Relaxed surfaces of CdLiS3In (C2/m)

Miller indices refer to the conventional cell with roughly a = 7.0 Å, b = 12.2 Å, c = 12.4 Å, beta = 90.3°. A slab's termination, or an adsorbate's site, needn't be the most stable one. Unless it was free, the lattice is the bulk crystal's, which may come from another functional.

A (001) slab (4 Cd, 4 In, 4 Li and 12 S atoms), relaxed in r2SCAN+rVV10:
24
Lattice="6.982 0 0 -3.4819 6.0519 0 0 0 24.2346" pbc="T T F"
S 4.611 0.032 7.061
S -2.272 4.013 7.061
S 1.129 1.952 7.219
Cd 2.349 4.062 8.043
In 5.764 1.994 8.053
In -1.146 5.991 8.053
S 5.682 1.993 10.512
S -1.106 5.919 10.512
S 2.379 4.113 10.579
Cd 1.151 1.99 10.942
Li 4.651 4.013 11.079
Li 1.159 6.032 11.079
Li 2.341 0.02 13.155
Li -1.151 2.039 13.155
Cd 2.349 4.062 13.293
S 4.606 0.133 13.722
S 1.121 1.939 13.655
S -2.182 4.059 13.722
In 4.646 0.061 16.181
Cd 1.151 1.99 16.192
In -2.264 4.058 16.181
S 2.371 4.1 17.016
S 5.772 2.039 17.173
S -1.111 6.02 17.173

A (001) slab (8 Cd, 8 In, 8 Li and 24 S atoms), relaxed in r2SCAN+rVV10 with the first 24 atoms held:
48
Lattice="6.982 0 0 -3.4819 6.0519 0 0 0 36.8435" pbc="T T F"
Li 2.342 0.027 13.146
Li -1.144 2.044 13.146
Cd 2.352 4.067 13.267
S 1.126 1.948 13.641
S 4.609 0.137 13.672
S -2.18 4.063 13.672
In 4.657 0.065 16.111
In -2.266 4.069 16.111
Cd 1.166 2.015 16.159
S 2.382 4.119 16.935
S 5.777 2.05 17.045
S -1.104 6.029 17.045
S 4.633 0.072 19.799
S -2.248 4.052 19.799
S 1.147 1.983 19.909
In 5.795 2.033 20.732
Cd 2.363 4.087 20.684
In -1.128 6.037 20.732
S 5.709 2.039 23.172
S 2.403 4.154 23.203
S -1.08 5.965 23.172
Cd 1.177 2.034 23.576
Li 4.669 0.022 23.697
Li -2.309 4.058 23.697
S 4.617 0.043 7.035
S -2.265 4.024 7.035
S 1.135 1.963 7.191
In 5.772 2.005 8.028
Cd 2.355 4.071 8.015
In -1.141 6.003 8.028
S 5.69 2.005 10.487
S -1.1 5.932 10.487
S 2.385 4.123 10.551
Cd 1.158 2.002 10.917
Li 4.659 4.025 11.049
Li 1.165 6.046 11.049
Li 2.364 0.056 25.795
Li -1.13 2.077 25.795
Cd 2.371 4.1 25.926
S 1.144 1.978 26.292
S 4.629 0.17 26.357
S -2.161 4.097 26.357
In 4.67 0.099 28.816
Cd 1.174 2.03 28.828
In -2.243 4.097 28.816
S 2.394 4.139 29.652
S 2.394 0.007 29.808
S -1.188 2.078 29.808
